Relaxed point defects in Yb6Cu23 (Fm-3m)

Each is one defect in a periodic cell, named by the atoms that it adds and removes. Nearby atoms may have rearranged, and its site needn't be the most stable one. Unless it was free, the lattice is the bulk crystal's, which may come from another functional.

One interstitial H atom (Cu23HYb6), relaxed in r2SCAN with the lattice free:
30
Lattice="5.99 0 -5.99 -5.99 -5.99 0 0 5.99 -5.99" pbc="T T T"
Cu 2.084 2.096 -9.892
Cu 3.884 3.895 -9.892
Yb -0.011 0 -9.471
Cu 2.984 0 -8.993
Cu 5.979 2.995 -8.993
Cu 3.884 2.096 -8.093
Cu 2.084 3.895 -8.093
Cu -1.479 -1.468 -7.466
Cu 1.457 -1.468 -7.466
Cu -1.479 1.468 -7.466
Cu 1.457 1.468 -7.466
Yb -0.011 -3.473 -5.998
Cu 2.984 -2.995 -5.998
Yb -3.484 0 -5.998
Cu -0.011 0 -5.998
Yb 3.462 0 -5.998
H 5.979 0 -5.998
Cu 2.984 2.995 -5.998
Yb -0.011 3.473 -5.998
Cu -1.479 -1.468 -4.53
Cu 1.457 -1.468 -4.53
Cu -1.479 1.468 -4.53
Cu 1.457 1.468 -4.53
Cu -2.106 -3.894 -3.902
Cu -3.906 -2.095 -3.902
Cu -0.011 -2.995 -3.003
Cu 2.984 0 -3.003
Yb -0.011 0 -2.525
Cu -3.906 -3.894 -2.103
Cu -2.106 -2.095 -2.103
